Relaxed structures: P-6m2 InSe(0001) on P-3m1 La2O3(0001)

1 cell of InSe(0001) on 1 of La2O3(0001), with [11-20] along [11-20]; the film is strained by −2.5% and −2.5% in the plane and +1.9% along its normal. The learned potential PET-MAD placed the film on the substrate, for up to three pairs of terminations. DFT then relaxed up to 6 Å on each side of the interface, with the rest of the substrate held and the rest of the film rigid, and the same atoms of each slab alone.

The strained slab of P-6m2 InSe(0001) alone (8 In and 8 Se atoms), relaxed in r2SCAN+rVV10:
16
Lattice="3.9241 0 0 -1.9621 3.3984 0 0 0 44.8" pbc="T T F"
Se 0.022 2.28 6.779
In 1.983 1.148 8.103
In 1.979 1.143 10.889
Se 0.016 2.276 12.21
Se 1.978 1.145 15.382
In 0.016 0.012 16.705
In 0.016 0.011 19.489
Se 1.978 1.144 20.813
Se 0.016 2.277 23.986
In 1.978 1.144 25.31
In 1.978 1.143 28.094
Se 0.016 2.276 29.419
Se 1.978 1.145 32.591
In 0.016 0.012 33.914
In 0.022 0.018 36.698
Se 1.985 1.149 38.021
